Relaxed structures from a DFT study of the asymmetric 45.0° grain boundary (4 -4 1)/(-1 -14 10) (Σ99) in CsCl-type NiAl

They can include metastable forms and reference structures, such as a clean host or a free molecule. Learned potentials proposed many of the starting structures, and made any amorphous part.

A form of the boundary (192 Al and 192 Ni atoms), relaxed in r2SCAN:
384
Lattice="11.8076 0 0.0058 -2.0837 11.9699 -0.0017 0.6087 -2.586 32.6414" pbc="T T T"
Ni -1.042 5.985 0
Ni 10.064 9.964 0.033
Al 9.73 3.751 0.239
Al 9.013 7.735 0.26
Al 8.347 11.733 0.25
Ni 8.694 1.522 0.467
Ni 7.979 5.494 0.499
Ni 7.302 9.507 0.519
Al 6.936 3.257 0.744
Al 5.567 11.25 0.747
Al 6.25 7.255 0.752
Ni 5.885 1.021 0.976
Ni 5.199 5.002 1.003
Ni 4.519 9.019 0.998
Al 3.484 6.772 1.246
Al 4.142 2.773 1.254
Al 2.765 10.76 1.259
Ni 3.099 0.529 1.499
Ni 2.431 4.544 1.51
Ni 1.739 8.529 1.485
Al 1.391 2.3 1.748
Al 0.704 6.291 1.731
Al 0.003 10.27 1.778
Ni 0.37 0.056 1.997
Ni -0.337 4.068 1.97
Ni -1.042 8.034 1.979
Al 10.454 1.813 2.213
Al 9.721 5.802 2.235
Al 9.04 9.787 2.285
Ni 8.705 3.555 2.458
Ni 7.983 7.553 2.512
Ni 7.316 11.543 2.479
Al 7.637 1.323 2.699
Al 6.945 5.308 2.73
Al 6.246 9.3 2.761
Ni 5.882 3.066 2.981
Ni 5.211 7.053 3.006
Ni 4.483 11.069 2.974
Al 4.832 0.842 3.229
Al 3.485 8.82 3.237
Al 4.147 4.819 3.269
Ni 3.089 2.589 3.545
Ni 2.425 6.591 3.484
Ni 1.739 10.584 3.556
Al 0.711 8.341 3.733
Al 2.079 0.35 3.797
Al 1.385 4.343 3.755
Ni -0.333 6.114 3.947
Ni 0.388 2.098 4.014
Ni -0.977 10.085 4.046
Al 11.157 -0.144 4.228
Al 10.446 3.859 4.202
Al 9.739 7.864 4.219
Ni 9.401 1.595 4.392
Ni 8.695 5.612 4.481
Ni 7.965 9.573 4.556
Al 7.649 3.375 4.662
Al 6.21 11.328 4.669
Al 6.93 7.358 4.765
Ni 6.576 1.132 4.921
Ni 5.931 5.136 4.971
Ni 5.196 9.09 5.048
Al 4.851 2.888 5.203
Al 4.156 6.838 5.23
Al 3.486 10.852 5.267
Ni 3.816 0.681 5.487
Ni 2.456 8.592 5.451
Ni 3.037 4.583 5.592
Al 1.364 6.374 5.745
Al 2.069 2.374 5.911
Al 0.773 10.431 5.891
Ni 0.364 4.153 6.018
Ni -0.302 8.182 5.964
Ni 1.064 0.16 6.137
Al 10.461 5.95 6.149
Al 11.103 1.916 6.174
Al 9.725 9.922 6.217
Ni 9.98 -0.327 6.312
Ni 9.355 3.706 6.384
Ni 8.721 7.679 6.411
Al 8.309 1.471 6.588
Al 7.633 5.478 6.74
Ni 6.632 3.233 6.872
Al 6.965 9.315 6.856
Ni 5.361 11.2 6.948
Ni 5.824 7.064 7.008
Al 5.641 0.867 7.125
Al 4.859 4.849 7.12
Al 4.199 8.999 7.251
Ni 3.1 6.58 7.399
Ni 4.01 2.636 7.46
Al 1.401 8.395 7.702
Al 2.025 4.356 8.003
Ni 0.297 6.293 8.026
Al 11.423 -0.218 8.113
Al 11.017 4.11 8.132
Al -1.361 8.238 8.145
Ni -0.301 10.446 8.109
Al 2.746 0.742 8.207
Ni 9.931 1.804 8.214
Ni 0.742 2.122 8.152
Ni 9.392 6.022 8.243
Al 8.41 3.577 8.639
Al 2.144 10.552 8.934
Ni 5.909 8.294 9.131
Al 5.781 3.185 9.18
Ni 6.953 5.467 9.23
Ni 3.276 8.281 9.222
Ni 4.53 10.572 9.207
Ni 5.059 0.847 9.306
Al 7.707 0.807 9.286
Al 4.608 6.217 9.255
Al 7.011 10.347 9.408
Al 8.212 7.65 9.546
Ni 9.435 9.943 9.912
Ni 10.157 0.355 10.085
Ni 0.477 4.788 10.146
Al 11.044 2.622 10.228
Ni 9.748 4.846 10.164
Ni -1.133 7.198 10.216
Al 0.784 0.219 10.324
Al 1.394 7.069 10.327
Al -0.016 9.532 10.378
Ni 1.76 2.451 10.464
Ni 3.11 -0.126 10.719
Al 2.795 4.656 10.774
Al 4.084 2.162 10.978
Ni 5.193 4.507 11.144
Ni 2.34 9.345 11.098
Al 5.548 -0.425 11.203
Al 4.796 9.101 11.175
Ni 6.516 1.882 11.274
Al 6.221 6.704 11.334
Ni 3.698 6.899 11.28
Ni 8.007 -0.617 11.42
Al 7.662 4.123 11.37
Ni 7.286 8.883 11.483
Al 8.954 1.614 11.729
Ni 8.625 6.373 11.769
Al 9.697 8.554 11.997
Al 8.36 11.011 11.954
Ni 10.056 3.716 12.216
Al -0.738 5.943 12.175
Ni 11.396 1.317 12.254
Ni -1.028 10.794 12.308
Al 0.679 3.56 12.389
Ni 0.287 8.194 12.414
Al 2.052 1.086 12.595
Ni 1.677 5.814 12.638
Ni 3.077 3.321 12.829
Al 1.34 10.543 12.835
Ni 4.492 0.835 13.046
Al 4.131 5.534 13.15
Al 2.688 8.052 13.066
Al 5.519 3.089 13.205
Ni 3.804 10.257 13.227
Ni 5.149 7.79 13.343
Al 6.915 0.555 13.382
Ni 6.594 5.308 13.37
Al 6.232 9.995 13.502
Ni 7.912 2.805 13.564
Al 7.608 7.532 13.662
Ni 9.335 0.251 13.803
Al 8.981 5.032 13.894
Ni 8.676 9.719 13.967
Ni 10.042 7.256 14.11
Al 10.363 2.484 14.164
Al 11.783 -0.013 14.259
Ni -0.384 4.74 14.308
Al -0.714 9.472 14.38
Ni 0.978 2.223 14.492
Al 0.645 6.979 14.57
Ni 2.396 -0.242 14.688
Al 2.036 4.472 14.746
Al 3.422 1.999 14.933
Ni 1.682 9.234 14.941
Al 4.827 -0.497 15.112
Ni 3.085 6.702 15.073
Ni 4.462 4.221 15.177
Ni 5.864 1.767 15.285
Al 4.126 8.954 15.294
Ni 7.269 -0.788 15.423
Al 5.53 6.453 15.391
Al 6.911 3.995 15.514
Ni 6.566 8.674 15.591
Al 8.289 1.485 15.682
Ni 7.959 6.222 15.776
Al 9.697 -1.062 15.861
Ni 9.337 3.731 16.026
Al 9.004 8.434 16.045
Ni 10.724 1.178 16.177
Al 10.388 5.949 16.219
Ni 0.312 -1.294 16.32
Al -0.039 3.433 16.422
Ni -0.375 8.204 16.464
Al 1.345 0.948 16.596
Ni 1.012 5.651 16.615
Al 0.652 10.445 16.78
Ni 2.389 3.16 16.865
Al 2.059 7.897 16.959
Ni 3.782 0.708 17.05
Al 3.437 5.387 17.127
Ni 3.08 10.17 17.218
Al 6.222 0.428 17.347
Al 4.819 2.93 17.25
Ni 4.485 7.615 17.356
Ni 5.887 5.161 17.464
Al 5.521 9.879 17.529
Ni 7.264 2.68 17.568
Ni 8.666 0.148 17.7
Al 6.927 7.383 17.708
Al 8.313 4.91 17.895
Ni 7.953 9.625 17.953
Al 9.703 2.403 18.071
Ni 9.371 7.159 18.149
Al 11.063 -0.09 18.261
Ni 10.732 4.642 18.333
Al -1.434 9.395 18.382
Ni 0.307 2.126 18.531
Al -0.014 6.899 18.477
Ni 1.673 -0.336 18.674
Al 1.368 4.35 18.747
Ni 1.014 9.131 18.838
Al 2.74 1.85 18.979
Al 4.116 -0.613 19.139
Ni 2.437 6.577 19.077
Ni 5.199 1.593 19.298
Ni 3.754 4.074 19.271
Al 3.433 8.828 19.259
Ni 6.544 -0.875 19.414
Al 4.83 6.293 19.436
Al 6.217 3.848 19.491
Al 7.661 1.33 19.575
Ni 5.857 8.547 19.595
Al 9.008 -1.161 19.806
Ni 7.272 6.061 19.812
Ni 8.671 3.568 20.003
Al 8.296 8.296 20.046
Ni 10.062 1.188 20.227
Ni 11.377 -1.412 20.333
Al 9.67 5.822 20.252
Ni 0.293 5.667 20.425
Ni -1.047 8.065 20.387
Al 11.087 3.439 20.466
Al 0.652 0.828 20.644
Al 1.988 -1.629 20.687
Ni 1.723 3.009 20.872
Al 1.395 7.768 20.912
Ni 3.063 0.499 21.157
Ni 2.341 9.999 21.221
Al 4.127 2.678 21.307
Al 2.687 5.259 21.271
Ni 6.651 2.484 21.361
Ni 3.833 7.5 21.367
Al 4.8 9.807 21.438
Ni 8.008 0.037 21.543
Al 5.553 0.281 21.466
Ni 5.155 4.875 21.497
Al 6.264 7.22 21.663
Al 7.553 4.726 21.867
Ni 7.239 9.508 21.922
Ni 8.588 6.931 22.176
Al 10.365 -0.15 22.263
Al 8.955 2.313 22.314
Al 9.564 9.164 22.317
Ni 11.482 2.184 22.425
Al -0.695 6.761 22.413
Ni 0.601 4.536 22.477
Ni 9.872 4.595 22.495
Ni 0.192 9.027 22.556
Ni 0.914 -0.561 22.729
Al 2.136 1.732 23.095
Al 3.338 -0.965 23.233
Ni 5.29 8.535 23.335
Ni 5.819 -1.19 23.434
Ni 7.072 1.101 23.419
Al 5.74 3.165 23.386
Ni 3.396 3.915 23.411
Al 2.642 8.575 23.355
Ni 4.44 1.088 23.51
Al 4.567 6.197 23.46
Al 8.204 -1.17 23.707
Al 1.939 5.805 24.002
Ni 0.956 3.36 24.398
Ni 0.418 7.578 24.427
Al 7.603 8.64 24.434
Ni 10.65 -1.064 24.532
Al 11.709 1.144 24.496
Al -0.669 5.272 24.509
Ni 9.607 7.26 24.489
Al -1.075 9.6 24.528
Ni 10.052 3.089 24.615
Al 8.324 5.026 24.638
Al 8.947 0.987 24.939
Ni 7.249 2.802 25.242
Ni 6.338 6.746 25.181
Al 6.149 0.384 25.39
Al 5.49 4.533 25.521
Al 4.707 8.515 25.516
Ni 4.524 2.319 25.633
Ni 4.988 -1.818 25.693
Al 3.383 0.067 25.785
Ni 3.717 6.149 25.769
Al 2.715 3.904 25.901
Al 2.039 7.911 26.053
Ni 1.628 1.703 26.23
Ni 0.993 5.677 26.257
Ni 0.369 9.709 26.329
Al 0.624 -0.54 26.424
Al -0.113 3.432 26.492
Al -0.755 7.466 26.467
Ni 9.284 9.222 26.504
Ni 9.985 5.229 26.623
Al 9.575 -1.049 26.749
Ni 10.651 1.2 26.677
Al 8.279 7.008 26.73
Al 8.984 3.008 26.896
Ni 7.312 4.799 27.049
Ni 7.892 0.791 27.19
Ni 6.533 8.701 27.153
Al 6.862 -1.47 27.374
Al 6.192 2.544 27.411
Al 5.497 6.494 27.438
Ni 5.153 0.292 27.593
Ni 4.418 4.247 27.669
Ni 3.772 8.25 27.72
Al 3.418 2.024 27.876
Al 4.138 -1.946 27.972
Al 2.699 6.007 27.979
Ni 2.384 -0.19 28.085
Ni 1.654 3.77 28.16
Ni 0.947 7.787 28.249
Al 0.61 1.518 28.422
Al -0.098 5.523 28.439
Al -0.808 9.527 28.413
Ni 11.326 -0.703 28.595
Ni 9.961 7.284 28.627
Ni 10.682 3.268 28.693
Al 8.27 9.032 28.844
Al 9.638 1.041 28.908
Al 8.963 5.039 28.886
Ni 8.61 -1.202 29.085
Ni 7.26 6.793 29.096
Ni 7.924 2.791 29.157
Al 6.864 0.562 29.404
Al 6.201 4.563 29.372
Al 5.517 8.541 29.412
Ni 5.138 2.329 29.635
Ni 5.866 -1.687 29.666
Ni 4.466 6.316 29.66
Al 4.103 0.082 29.88
Al 3.403 4.074 29.911
Al 2.712 8.06 29.942
Ni 2.366 1.829 30.129
Ni 3.033 -2.161 30.162
Ni 1.643 5.827 30.183
Al 1.309 -0.405 30.356
Al 0.627 3.58 30.406
Al -0.105 7.569 30.428
Ni 9.979 9.326 30.644
Ni 11.391 1.348 30.662
Ni 10.685 5.314 30.671
Al 10.346 -0.888 30.863
Al 9.645 3.091 30.909
Al 8.958 7.082 30.893
Ni 7.918 4.838 31.131
Ni 7.25 8.853 31.142
Ni 8.61 0.853 31.156
Al 7.583 -1.378 31.382
Al 6.865 2.61 31.395
Al 6.206 6.609 31.387
Ni 5.829 0.363 31.643
Ni 5.15 4.38 31.637
Ni 4.464 8.361 31.665
Al 4.782 -1.868 31.894
Al 4.098 2.127 31.889
Al 3.413 6.125 31.897
Ni 3.047 -0.125 32.122
Ni 2.37 3.888 32.142
Ni 1.655 7.86 32.174
Al 2.002 -2.35 32.391
Al 1.335 1.647 32.381
Al 0.619 5.631 32.402
Ni 0.284 -0.582 32.608

A form of the boundary (192 Al and 192 Ni atoms), relaxed in r2SCAN:
384
Lattice="11.8076 0 0.0102 -2.0837 11.9699 -0.0086 0.7096 -2.8098 32.6501" pbc="T T T"
Ni -1.042 5.985 0
Ni 10.068 9.965 0.036
Al 9.721 3.749 0.223
Al 9.016 7.736 0.275
Al 8.347 11.731 0.255
Ni 8.695 1.516 0.471
Ni 7.975 5.496 0.503
Ni 7.302 9.504 0.531
Al 6.941 3.255 0.731
Al 6.251 7.257 0.76
Al 5.567 11.248 0.755
Ni 5.892 1.017 0.974
Ni 5.205 5.005 0.991
Ni 4.521 9.019 1.003
Al 4.145 2.77 1.246
Al 3.485 6.771 1.247
Al 2.767 10.76 1.26
Ni 3.097 0.532 1.49
Ni 2.43 4.536 1.487
Ni 1.747 8.527 1.517
Al 1.388 2.299 1.738
Al 0.702 6.29 1.726
Al 0.003 10.269 1.78
Ni -0.352 4.069 1.946
Ni 0.365 0.053 1.999
Ni -1.044 8.034 1.995
Al 10.452 1.81 2.216
Al 9.715 5.804 2.236
Al 9.039 9.785 2.299
Ni 8.707 3.556 2.449
Ni 7.975 7.554 2.53
Ni 7.318 11.541 2.495
Al 7.642 1.318 2.712
Al 6.941 5.305 2.743
Al 6.248 9.305 2.774
Ni 5.899 3.063 2.961
Ni 5.222 7.053 3.005
Ni 4.486 11.07 2.987
Al 4.838 0.842 3.211
Al 4.162 4.818 3.233
Al 3.492 8.821 3.242
Ni 3.08 2.589 3.548
Ni 2.428 6.581 3.48
Ni 1.745 10.577 3.555
Al 1.364 4.34 3.713
Al 0.71 8.339 3.743
Al 2.075 0.345 3.781
Ni -0.339 6.117 3.943
Ni 0.395 2.093 4.011
Ni -0.976 10.083 4.055
Al 11.162 -0.15 4.249
Al 10.452 3.856 4.185
Al 9.73 7.864 4.236
Ni 9.418 1.593 4.412
Ni 8.688 5.608 4.482
Al 7.663 3.368 4.647
Ni 7.949 9.574 4.588
Al 6.205 11.34 4.7
Al 6.917 7.344 4.794
Ni 6.553 1.135 4.953
Ni 5.905 5.102 5.013
Ni 5.189 9.108 5.045
Al 4.845 2.879 5.17
Al 4.17 6.842 5.209
Al 3.478 10.868 5.291
Ni 3.813 0.655 5.436
Ni 3.038 4.643 5.448
Ni 2.466 8.598 5.456
Al 1.36 6.381 5.736
Al 2.147 2.413 5.937
Al 0.784 10.41 5.896
Ni 0.369 4.141 5.986
Ni -0.302 8.175 5.973
Ni 1.146 0.169 6.149
Al 10.464 5.94 6.143
Al 11.156 1.901 6.181
Al 9.735 9.918 6.231
Ni 9.985 -0.336 6.343
Ni 9.395 3.685 6.367
Ni 8.717 7.669 6.433
Al 8.31 1.466 6.611
Ni 6.684 3.266 6.835
Al 7.642 5.477 6.76
Al 6.926 9.303 6.872
Ni 5.771 6.961 7.033
Ni 5.277 11.234 6.97
Al 5.541 1.06 7.124
Al 4.732 4.64 7.143
Al 4.21 8.969 7.25
Ni 3.138 6.575 7.351
Al 1.416 8.352 7.707
Al 1.963 4.481 7.932
Ni 0.284 6.272 8.033
Al 11.488 -0.227 8.112
Al 2.869 0.68 8.099
Ni 0.877 2.146 8.145
Al 11.048 4.063 8.133
Al -1.352 8.208 8.147
Ni -0.259 10.419 8.148
Ni 9.995 1.745 8.209
Ni 9.429 5.967 8.243
Al 8.47 3.525 8.604
Ni 3.578 2.937 8.778
Al 2.226 10.462 8.939
Ni 5.965 8.179 9.143
Al 5.947 3.047 9.19
Al 4.658 6.093 9.23
Ni 3.334 8.175 9.214
Ni 4.624 10.445 9.237
Ni 5.153 0.715 9.318
Al 7.787 0.69 9.28
Ni 7.035 5.385 9.273
Al 7.089 10.214 9.468
Al 8.269 7.553 9.591
Ni 9.498 9.846 9.922
Ni 10.221 0.251 10.083
Al 11.103 2.523 10.214
Ni 0.467 4.716 10.186
Ni 9.764 4.766 10.165
Ni -1.081 7.104 10.213
Al 0.861 0.07 10.333
Al 1.45 6.955 10.308
Al 0.048 9.416 10.378
Ni 1.785 2.286 10.525
Ni 3.186 -0.273 10.733
Al 2.82 4.498 10.703
Al 4.154 2.031 10.99
Ni 5.219 4.384 11.104
Ni 2.398 9.215 11.101
Al 5.618 -0.563 11.223
Al 4.851 8.972 11.193
Ni 6.596 1.738 11.292
Al 6.26 6.575 11.342
Ni 3.744 6.763 11.257
Ni 8.073 -0.729 11.439
Al 7.706 4.004 11.373
Ni 7.334 8.758 11.527
Al 9.029 1.5 11.738
Ni 8.668 6.262 11.793
Al 9.753 8.442 12.006
Al 8.423 10.902 11.959
Ni 11.486 1.215 12.236
Ni 10.112 3.615 12.204
Al -0.695 5.844 12.182
Ni -0.965 10.666 12.323
Al 0.732 3.45 12.4
Ni 0.349 8.081 12.417
Al 2.12 0.96 12.612
Ni 1.729 5.689 12.607
Ni 3.137 3.211 12.832
Al 1.403 10.417 12.845
Ni 4.556 0.716 13.041
Al 4.184 5.412 13.132
Al 2.75 7.921 13.063
Al 5.577 2.973 13.196
Ni 3.86 10.128 13.242
Ni 5.204 7.661 13.346
Al 6.978 0.431 13.396
Ni 6.65 5.188 13.388
Al 6.287 9.877 13.52
Ni 7.968 2.69 13.564
Al 7.662 7.411 13.684
Ni 9.396 0.132 13.808
Al 9.036 4.913 13.904
Ni 8.729 9.601 13.972
Ni 10.098 7.137 14.116
Al 10.422 2.368 14.155
Al 11.839 -0.126 14.259
Ni -0.329 4.624 14.309
Al -0.656 9.349 14.39
Ni 1.038 2.11 14.505
Al 0.706 6.855 14.567
Ni 2.448 -0.366 14.693
Al 2.092 4.361 14.741
Al 3.48 1.88 14.929
Ni 1.744 9.105 14.943
Al 4.881 -0.616 15.112
Ni 3.146 6.58 15.071
Ni 4.522 4.106 15.168
Ni 5.915 1.648 15.28
Al 4.186 8.826 15.3
Ni 7.317 -0.91 15.438
Al 5.588 6.33 15.399
Al 6.967 3.875 15.521
Ni 6.624 8.552 15.606
Al 8.344 1.368 15.685
Ni 8.023 6.101 15.798
Al 9.752 -1.178 15.866
Ni 9.389 3.609 16.029
Al 9.063 8.316 16.05
Ni 10.774 1.063 16.177
Al 10.449 5.827 16.224
Ni -1.715 10.556 16.315
Al 0.012 3.315 16.424
Ni -0.313 8.078 16.471
Al 1.398 0.826 16.597
Ni 1.072 5.532 16.619
Ni 2.438 3.04 16.85
Al 0.71 10.32 16.781
Ni 3.838 0.59 17.041
Al 2.117 7.773 16.963
Al 3.495 5.267 17.127
Al 4.873 2.812 17.249
Ni 3.144 10.051 17.21
Al 6.275 0.315 17.348
Ni 4.547 7.493 17.367
Ni 5.939 5.036 17.48
Al 5.581 9.758 17.536
Ni 7.315 2.562 17.577
Ni 8.717 0.036 17.705
Al 6.981 7.262 17.719
Al 8.37 4.781 17.907
Ni 8.013 9.507 17.955
Al 9.755 2.286 18.081
Ni 9.423 7.031 18.143
Al 11.118 -0.207 18.258
Ni 10.791 4.517 18.339
Al -1.378 9.268 18.388
Ni 0.364 2.005 18.532
Al 0.039 6.773 18.493
Ni 1.732 -0.46 18.676
Al 1.426 4.229 18.744
Ni 1.066 9.009 18.84
Al 2.8 1.731 18.964
Al 4.174 -0.735 19.128
Ni 2.494 6.452 19.083
Ni 5.257 1.481 19.302
Ni 3.811 3.953 19.26
Al 3.484 8.711 19.252
Ni 6.602 -0.986 19.406
Al 6.278 3.73 19.516
Al 4.884 6.168 19.452
Al 7.712 1.221 19.585
Ni 5.905 8.425 19.607
Al 9.058 -1.276 19.803
Ni 7.324 5.931 19.816
Ni 8.732 3.453 20.041
Al 8.342 8.182 20.036
Ni 10.113 1.061 20.231
Al 9.729 5.691 20.248
Ni 11.426 -1.525 20.325
Ni 0.35 5.527 20.444
Ni -1.024 7.927 20.412
Al 11.156 3.297 20.465
Al 0.709 0.7 20.642
Al 2.039 -1.76 20.689
Ni 1.794 2.879 20.855
Al 1.433 7.642 20.91
Ni 3.128 0.384 21.121
Ni 2.389 9.871 21.209
Al 4.201 2.566 21.306
Al 2.756 5.138 21.275
Ni 6.717 2.378 21.391
Ni 3.866 7.403 21.356
Al 4.844 9.704 21.425
Ni 8.064 -0.074 21.547
Al 5.61 0.17 21.454
Ni 5.243 4.757 21.544
Al 6.308 7.111 21.658
Al 7.642 4.643 21.945
Ni 7.275 9.415 21.915
Ni 8.677 6.855 22.123
Al 10.414 -0.274 22.269
Al 9.012 2.186 22.34
Al 9.601 9.072 22.315
Ni 11.543 2.037 22.434
Al -0.641 6.619 22.434
Ni 0.698 4.376 22.482
Ni 9.995 4.426 22.462
Ni 0.241 8.89 22.564
Ni 0.963 -0.704 22.726
Al 2.193 1.589 23.057
Al 3.373 -1.073 23.18
Ni 5.309 8.427 23.33
Ni 5.838 -1.304 23.411
Ni 7.128 0.966 23.434
Al 5.804 3.049 23.418
Ni 3.427 3.756 23.375
Al 2.675 8.452 23.368
Ni 4.496 0.963 23.505
Al 4.515 6.094 23.458
Al 8.235 -1.321 23.709
Ni 6.884 6.205 23.87
Al 1.991 5.617 24.044
Ni 1.032 3.175 24.404
Ni 0.467 7.396 24.439
Ni 10.72 -1.278 24.5
Al 0.006 0.933 24.491
Al -0.587 5.078 24.515
Ni 9.585 6.996 24.503
Al 7.593 8.461 24.549
Al -1.027 9.369 24.536
Ni 10.178 2.87 24.615
Al 8.499 4.661 24.716
Al 9.045 0.79 24.941
Ni 7.324 2.566 25.297
Al 6.252 0.173 25.398
Al 5.73 4.502 25.504
Al 4.92 8.082 25.524
Ni 4.69 2.18 25.615
Ni 5.184 -2.093 25.678
Al 3.535 -0.161 25.776
Ni 3.777 5.876 25.812
Al 2.819 3.665 25.888
Al 2.152 7.676 26.037
Ni 1.745 1.472 26.215
Ni 1.066 5.457 26.281
Ni 0.477 9.477 26.305
Al 0.727 -0.776 26.417
Al -0.002 3.202 26.505
Al -0.695 7.241 26.467
Ni 9.315 8.973 26.499
Ni 10.764 0.967 26.675
Ni 10.093 5.001 26.662
Al 8.314 6.729 26.711
Al 9.678 -1.268 26.752
Al 9.102 2.76 26.912
Ni 7.995 0.543 27.192
Ni 7.424 4.499 27.2
Ni 6.648 8.486 27.212
Al 6.984 -1.726 27.357
Al 6.291 2.3 27.439
Al 5.617 6.262 27.478
Ni 5.273 0.034 27.603
Ni 4.557 4.039 27.635
Ni 3.908 8.007 27.695
Al 4.257 -2.198 27.948
Al 3.544 1.797 27.853
Al 2.799 5.773 28.001
Ni 2.513 -0.432 28.06
Ni 1.774 3.534 28.165
Ni 1.044 7.549 28.236
Al 0.732 1.277 28.412
Al -0.7 9.292 28.399
Al 0.01 5.286 28.463
Ni 11.438 -0.942 28.593
Ni 10.067 7.049 28.637
Ni 10.8 3.024 28.705
Al 9.752 0.802 28.904
Al 9.098 4.801 28.935
Al 8.386 8.797 28.867
Ni 8.716 -1.435 29.093
Ni 7.382 6.553 29.1
Ni 8.034 2.56 29.167
Al 6.97 0.321 29.406
Al 6.3 4.324 29.415
Al 5.623 8.3 29.437
Ni 5.239 2.089 29.643
Ni 5.975 -1.929 29.661
Ni 4.563 6.078 29.687
Al 4.214 -0.163 29.874
Al 3.521 3.837 29.905
Al 2.819 7.823 29.936
Ni 2.487 1.588 30.117
Ni 3.143 -2.399 30.153
Ni 1.755 5.586 30.199
Al 1.422 -0.644 30.348
Al 0.746 3.337 30.412
Al 0.009 7.332 30.432
Ni 10.096 9.089 30.649
Ni 11.506 1.108 30.653
Ni 10.813 5.073 30.702
Al 10.458 -1.127 30.868
Al 9.76 2.851 30.922
Al 9.074 6.843 30.91
Ni 8.715 0.615 31.131
Ni 8.032 4.605 31.161
Ni 7.365 8.61 31.158
Al 7.694 -1.618 31.388
Al 6.977 2.37 31.401
Al 6.317 6.372 31.402
Ni 5.941 0.123 31.645
Ni 5.256 4.137 31.657
Ni 4.569 8.125 31.673
Al 4.894 -2.107 31.893
Al 4.211 1.884 31.888
Al 3.521 5.887 31.917
Ni 3.16 -0.362 32.117
Ni 2.487 3.645 32.145
Ni 1.767 7.626 32.177
Al 2.114 -2.589 32.393
Al 1.446 1.406 32.373
Al 0.74 5.393 32.425
Ni 0.393 -0.823 32.612
